Relaxed point defects in GeAlTe (P-3m1)

Each is one defect in a periodic cell, named by the atoms that it adds and removes. Nearby atoms may have rearranged, and its site needn't be the most stable one. Unless it was free, the lattice is the bulk crystal's, which may come from another functional.

Te in place of one Ge atom (Al18Ge17Te19, charge -4), loosely relaxed in r2SCAN+rVV10:
54
Lattice="-12.1103 0 0 -6.0551 -10.4878 0 -6.0551 3.4959 11.9316" pbc="T T T"
Ge -7.876 -4.832 0.281
Ge -12.034 -4.601 0.342
Ge -6.157 -1.222 0.34
Ge -2.224 -1.235 0.315
Ge -10.132 -0.913 0.271
Ge -10.344 -8.235 0.398
Ge -14.377 -8.101 0.354
Ge -4.101 -4.826 0.352
Te -7.141 -8.606 1.497
Al -10.095 -1.069 2.741
Al -14.053 -0.661 2.711
Al -9.648 -8.258 2.773
Al -14.121 -8.113 2.797
Al -8.003 -4.696 2.752
Al -16.12 -4.625 2.798
Al -12.049 -4.607 2.784
Al -6.075 -1.164 2.784
Al -18.31 -8.188 3.791
Te -12.045 -9.28 3.947
Te -3.981 -2.234 3.946
Te -10.027 -5.862 4.004
Te -8.111 -2.323 4.037
Te -12.165 -2.194 3.953
Te -14.077 -5.763 4.069
Te -18.124 -5.606 4.324
Te -9.943 1.147 4.296
Te -14.344 1.034 4.866
Te -16.006 -4.575 7.594
Te -11.885 -4.577 7.641
Te -14.016 -8.145 7.661
Te -9.941 -1.147 7.749
Te -18.086 -8.178 7.799
Te -18.032 -1.116 7.802
Te -10.034 -8.049 7.893
Te -19.918 -4.712 7.896
Te -13.987 -1.187 7.858
Al -13.947 -5.719 8.866
Al -7.952 -2.35 9.021
Al -16.04 -2.359 9.055
Al -11.92 -2.32 9.137
Al -14.08 1.171 9.095
Al -9.969 1.242 9.052
Al -6.012 1.232 9.068
Al -9.929 -5.684 9.17
Al -17.563 -6.009 9.265
Ge -15.22 -6.363 10.829
Ge -18.453 -5.819 11.535
Ge -11.951 -2.878 11.547
Ge -16.091 -2.399 11.514
Ge -20.125 -2.276 11.486
Ge -10.217 0.981 11.48
Ge -14.24 1.094 11.536
Ge -18.205 1.28 11.519
Ge -22.659 -5.411 11.552

Te in place of one Ge atom (Al18Ge17Te19, charge +1, atomic moments summing to 0.5 μB), loosely relaxed in r2SCAN+rVV10:
54
Lattice="-12.1103 0 0 -6.0551 -10.4878 0 -6.0551 3.4959 11.9316" pbc="T T T"
Te -6.017 -8.148 0.348
Ge -10.159 -8.141 0.443
Ge -12.13 -4.673 0.403
Ge -10.097 -1.245 0.448
Ge -6.045 -1.159 0.432
Ge -2.038 -1.238 0.444
Ge -14.054 -8.142 0.456
Ge -8.138 -4.631 0.452
Ge -3.989 -4.608 0.458
Al -14.123 -8.129 2.908
Al -10.135 -8.122 2.893
Al -16.152 -4.607 2.911
Al -12.14 -4.644 2.866
Al -8.118 -4.615 2.907
Al -14.143 -1.165 2.894
Al -10.116 -1.173 2.901
Al -6.074 -1.135 2.891
Al -18.138 -8.093 2.997
Te -20.191 -9.282 4.105
Te -18.193 -5.755 4.166
Te -14.15 -5.793 4.165
Te -10.131 -5.79 4.159
Te -16.17 -2.276 4.18
Te -12.135 -2.322 4.166
Te -8.094 -2.291 4.176
Te -10.092 1.173 4.154
Te -6.069 1.19 4.181
Te -14.099 -8.219 7.719
Te -16.143 -4.673 7.724
Te -18.142 -8.187 7.784
Te -10.064 -8.207 7.764
Te -8.047 -4.692 7.762
Te -14.116 -1.189 7.768
Te -10.069 -1.192 7.765
Te -6.035 -1.201 7.783
Te -12.105 -4.7 7.922
Al -14.209 -5.915 9.008
Al -10.026 -5.885 9.025
Al -18.13 -5.842 9.035
Al -16.129 -2.364 9.035
Al -8.063 -2.361 9.036
Al -12.093 -2.302 9.033
Al -14.105 1.14 9.046
Al -6.043 1.141 9.029
Al -10.058 1.151 9.036
Ge -14.427 -6.002 11.439
Ge -21.922 -5.975 11.477
Ge -18.154 -5.831 11.493
Ge -20.194 -2.334 11.494
Ge -16.162 -2.335 11.493
Ge -12.098 -2.027 11.482
Ge -18.181 1.155 11.487
Ge -14.107 1.177 11.509
Ge -10.094 1.177 11.494

Te in place of one Ge atom (Al18Ge17Te19, charge -1, atomic moments summing to 0.4 μB), loosely relaxed in r2SCAN+rVV10:
54
Lattice="-12.1103 0 0 -6.0551 -10.4878 0 -6.0551 3.4959 11.9316" pbc="T T T"
Ge -8.021 -4.676 0.348
Ge -14.144 -8.151 0.382
Ge -10.151 -8.154 0.402
Ge -12.092 -4.69 0.372
Ge -4.003 -4.583 0.354
Ge -6.068 -1.164 0.404
Ge -10.14 -1.127 0.429
Te -6.318 -7.793 0.471
Ge -1.93 -1.155 0.487
Al -14.151 -8.127 2.837
Al -12.125 -4.654 2.829
Al -8.045 -4.653 2.796
Al -16.188 -4.643 2.803
Al -10.116 -8.135 2.853
Al -14.122 -1.158 2.928
Al -10.154 -1.144 2.868
Al -6.084 -1.112 2.853
Al -18.28 -8.13 3.008
Te -14.166 -5.787 4.098
Te -10.085 -5.79 4.088
Te -16.193 -2.321 4.111
Te -8.106 -2.307 4.086
Te -10.128 1.206 4.121
Te -6.1 1.214 4.147
Te -18.177 -5.761 4.178
Te -12.125 -2.352 4.18
Te -14.217 1.17 4.215
Te -10.009 -1.239 7.62
Te -8.019 -4.721 7.702
Te -14.118 -1.29 7.661
Te -12.042 -4.882 7.782
Te -16.097 -4.761 7.803
Te -6.016 -1.236 7.774
Te -16.044 2.136 7.812
Te -12.078 2.259 7.764
Te -8.117 2.19 7.858
Al -12.036 -2.461 8.874
Al -14.088 -5.956 9.048
Al -9.945 -6.002 9.02
Al -18.167 -5.898 9.032
Al -16.1 -2.4 9.01
Al -8.063 -2.394 8.988
Al -6.026 1.112 9.039
Al -13.922 0.941 9.134
Al -10.253 0.942 9.146
Ge -12.058 -1.062 10.848
Ge -14.261 -5.902 11.518
Ge -22.163 -5.834 11.456
Ge -18.206 -5.831 11.485
Ge -20.185 -2.321 11.455
Ge -16.107 -2.332 11.469
Ge -18.141 1.158 11.499
Ge -14.189 1.206 11.556
Ge -10.012 1.263 11.563

Te in place of one Ge atom (Al40Ge39Te41, charge +2), relaxed in r2SCAN+rVV10:
120
Lattice="-10.0919 -3.4959 -11.9316 10.0919 -3.4959 -11.9316 -2.0184 -10.4878 11.9316" pbc="T T T"
Te -0.003 -9.344 -19.667
Te -2.052 -5.847 -19.719
Te 2.048 -5.849 -19.714
Te 0.012 -11.64 -16.102
Te -2.017 -8.153 -16.096
Te 2.026 -8.16 -16.098
Al -2.018 -12.777 -14.863
Al -4.034 -9.317 -14.826
Al 0.007 -9.306 -14.822
Al 6.042 -5.856 -14.822
Al -6.04 -5.846 -14.826
Al -2.008 -5.83 -14.807
Al 2.018 -5.834 -14.813
Ge -2.024 -12.525 -12.387
Ge -4.035 -9.285 -12.357
Ge 0.006 -9.276 -12.352
Ge 6.026 -5.858 -12.352
Ge -6.024 -5.843 -12.356
Ge 4.031 -9.333 -12.349
Ge -2.009 -5.821 -12.339
Ge 2.017 -5.824 -12.346
Te -2.007 -15.138 -11.552
Ge -4.114 -11.601 -11.472
Ge 0.072 -11.595 -11.476
Ge -6.064 -8.164 -11.494
Ge 6.056 -8.185 -11.501
Ge -2.015 -8.145 -11.49
Ge 2.036 -8.145 -11.494
Ge -8.073 -4.763 -11.471
Ge 8.075 -4.76 -11.478
Ge -4.025 -4.666 -11.492
Ge 0.008 -4.658 -11.495
Ge 4.035 -4.668 -11.494
Al -4.08 -11.619 -9.011
Al 0.035 -11.611 -9.015
Al 4.046 -11.647 -9.032
Al -6.061 -8.159 -9.026
Al 6.053 -8.17 -9.034
Al -2.019 -8.139 -9.025
Al 2.023 -8.145 -9.028
Al -8.071 -4.715 -9.01
Al -4.03 -4.658 -9.027
Al 0.003 -4.652 -9.03
Al 4.028 -4.664 -9.029
Al 8.067 -4.715 -9.015
Al -2.018 -15.144 -8.863
Te -2.02 -12.776 -7.781
Te -8.08 -9.324 -7.756
Te 4.034 -9.323 -7.751
Te -6.074 -12.808 -7.742
Te 2.024 -12.809 -7.743
Te -4.037 -9.305 -7.738
Te -0.001 -9.298 -7.741
Te -6.042 -5.835 -7.741
Te -2.015 -5.815 -7.747
Te 2.015 -5.822 -7.745
Te 6.041 -5.841 -7.748
Te -4.022 -2.332 -7.744
Te -0.001 -2.327 -7.747
Te 4.025 -2.337 -7.744
Te -6.045 -15.16 -4.162
Te -2.015 -15.156 -4.163
Te 2.018 -15.163 -4.166
Te -8.054 -11.657 -4.17
Te -4.029 -11.664 -4.17
Te -0.004 -11.666 -4.167
Te 4.017 -11.657 -4.172
Te -6.049 -8.167 -4.17
Te -2.019 -8.171 -4.167
Te 2.005 -8.165 -4.174
Te 6.044 -8.152 -4.177
Te -4.037 -4.682 -4.165
Te 0 -4.686 -4.175
Te 4.036 -4.674 -4.168
Al -10.047 -12.86 -2.933
Al 6.018 -12.855 -2.936
Al -6.034 -12.833 -2.89
Al -2.017 -12.83 -2.881
Al 2.001 -12.837 -2.891
Al -8.063 -9.323 -2.901
Al -4.034 -9.337 -2.888
Al -0.006 -9.339 -2.888
Al 4.022 -9.322 -2.908
Al -6.056 -5.841 -2.884
Al -2.02 -5.846 -2.888
Al 2.018 -5.841 -2.888
Al 0.002 -2.363 -2.909
Ge -9.846 -12.982 -0.456
Ge 5.814 -12.97 -0.458
Ge -6.018 -12.835 -0.421
Ge -2.017 -12.824 -0.415
Ge 1.989 -12.836 -0.421
Ge -8.06 -9.318 -0.438
Ge -4.035 -9.328 -0.422
Ge -0.008 -9.332 -0.422
Ge 4.014 -9.312 -0.445
Ge -2.023 -5.841 -0.421
Ge 2.018 -5.834 -0.421
Ge 0.001 -2.372 -0.446
Ge -0.009 -11.653 0.432
Ge -4.019 -11.648 0.434
Ge -6.045 -8.164 0.431
Ge -2.019 -8.167 0.426
Ge 2.002 -8.161 0.427
Ge -0.004 -4.687 0.43
Ge -7.993 -11.626 0.454
Ge 3.964 -11.617 0.451
Al -0.008 -11.651 2.9
Al -8.03 -11.633 2.916
Al -4.027 -11.644 2.901
Al 3.988 -11.63 2.913
Al -2.023 -8.16 2.892
Al 1.997 -8.153 2.895
Al -0.011 -4.677 2.898
Te -4.036 -9.318 4.183
Te -0.007 -9.324 4.178
Te -2.023 -5.836 4.18
Te -4.043 -11.687 7.757
Te 0.007 -11.686 7.752
Te -2.011 -8.165 7.853

Al in place of one Ge atom (Al41Ge39Te40, charge -1), relaxed in r2SCAN+rVV10:
120
Lattice="-10.0919 -3.4959 -11.9316 10.0919 -3.4959 -11.9316 -2.0184 -10.4878 11.9316" pbc="T T T"
Te -0.011 -9.299 -19.705
Te -2.053 -5.827 -19.623
Te 2.028 -5.823 -19.624
Te 0.02 -11.657 -16.111
Te -2.008 -8.172 -16.086
Te 2.03 -8.167 -16.087
Al -2.007 -12.803 -14.804
Al -4.028 -9.346 -14.81
Al 0.012 -9.343 -14.806
Al -6.056 -5.832 -14.809
Al -2.015 -5.839 -14.812
Al 2.034 -5.836 -14.813
Al 6.076 -5.833 -14.81
Ge -2.009 -12.816 -12.356
Ge -4.047 -9.326 -12.344
Ge 0.012 -9.315 -12.339
Ge 4.031 -9.331 -12.345
Ge -6.066 -5.83 -12.343
Ge -2.025 -5.827 -12.345
Ge 2.025 -5.815 -12.347
Ge 6.054 -5.841 -12.343
Al -2.021 -15.15 -11.52
Ge -4.007 -11.646 -11.515
Ge -0.015 -11.639 -11.51
Ge -6.05 -8.151 -11.514
Ge -2.019 -8.16 -11.514
Ge 6.047 -8.166 -11.507
Ge 2.024 -8.141 -11.51
Ge -4.042 -4.656 -11.514
Ge -0.002 -4.659 -11.512
Ge 4.044 -4.651 -11.514
Ge -8.059 -4.636 -11.516
Ge 8.051 -4.644 -11.516
Al -6.061 -8.137 -9.051
Al -2.032 -15.133 -8.996
Al -4.017 -11.651 -9.044
Al -0.033 -11.65 -9.039
Al 4.02 -11.643 -9.043
Al -2.032 -8.145 -9.046
Al 2.008 -8.139 -9.044
Al 6.044 -8.142 -9.042
Al -8.083 -4.612 -9.046
Al -4.051 -4.645 -9.046
Al -0.01 -4.643 -9.045
Al 4.029 -4.643 -9.047
Al 8.06 -4.616 -9.044
Te -6.057 -12.807 -7.773
Te 2.004 -12.81 -7.769
Te -8.083 -9.306 -7.774
Te -4.051 -9.309 -7.767
Te -0.009 -9.304 -7.768
Te 4.025 -9.311 -7.764
Te -6.069 -5.812 -7.769
Te -2.028 -5.812 -7.769
Te 2.008 -5.809 -7.764
Te 6.043 -5.814 -7.769
Te -4.046 -2.316 -7.767
Te -0.011 -2.315 -7.762
Te 4.026 -2.316 -7.767
Te -2.025 -12.779 -7.692
Te -6.051 -15.15 -4.153
Te -2.009 -15.159 -4.157
Te 2.035 -15.15 -4.154
Te -8.058 -11.653 -4.182
Te -4.029 -11.659 -4.156
Te 0.01 -11.659 -4.157
Te 4.038 -11.653 -4.184
Te -6.047 -8.171 -4.152
Te -2.006 -8.163 -4.156
Te 2.035 -8.167 -4.151
Te 6.057 -8.165 -4.181
Te -4.03 -4.672 -4.156
Te 4.051 -4.667 -4.158
Te 0.013 -4.663 -4.15
Al -10.06 -12.84 -2.875
Al -6.056 -12.817 -2.875
Al -2.01 -12.827 -2.883
Al 2.037 -12.817 -2.877
Al 6.039 -12.843 -2.876
Al -8.075 -9.339 -2.872
Al -4.025 -9.331 -2.876
Al 0.014 -9.33 -2.877
Al 4.06 -9.339 -2.872
Al -6.047 -5.842 -2.878
Al -2.007 -5.833 -2.877
Al 2.034 -5.834 -2.878
Al 0.01 -2.324 -2.873
Ge -10.088 -12.81 -0.428
Ge -6.048 -12.806 -0.409
Ge -2.019 -12.815 -0.417
Ge 2.008 -12.803 -0.41
Ge 6.047 -12.817 -0.429
Ge -8.089 -9.332 -0.401
Ge -4.033 -9.316 -0.41
Ge 0.004 -9.319 -0.411
Ge 4.055 -9.328 -0.401
Ge -2.017 -5.819 -0.411
Ge 2.02 -5.822 -0.414
Ge -0.003 -2.306 -0.404
Ge -8.074 -11.673 0.421
Ge -0.007 -11.651 0.425
Ge 4.038 -11.672 0.418
Ge -4.028 -11.649 0.424
Ge -6.063 -8.163 0.423
Ge 2.031 -8.155 0.42
Ge -2.011 -8.15 0.428
Ge 0.004 -4.644 0.419
Al -8.108 -11.654 2.891
Al 4.05 -11.653 2.889
Al -4.048 -11.637 2.89
Al -0.009 -11.639 2.89
Al -2.024 -8.138 2.895
Al 2.018 -8.145 2.886
Al -0.01 -4.634 2.884
Te -4.046 -9.306 4.17
Te -0.005 -9.308 4.169
Te -2.025 -5.808 4.17
Te -4.025 -11.672 7.748
Te 0.008 -11.669 7.751
Te -2.011 -8.166 7.793
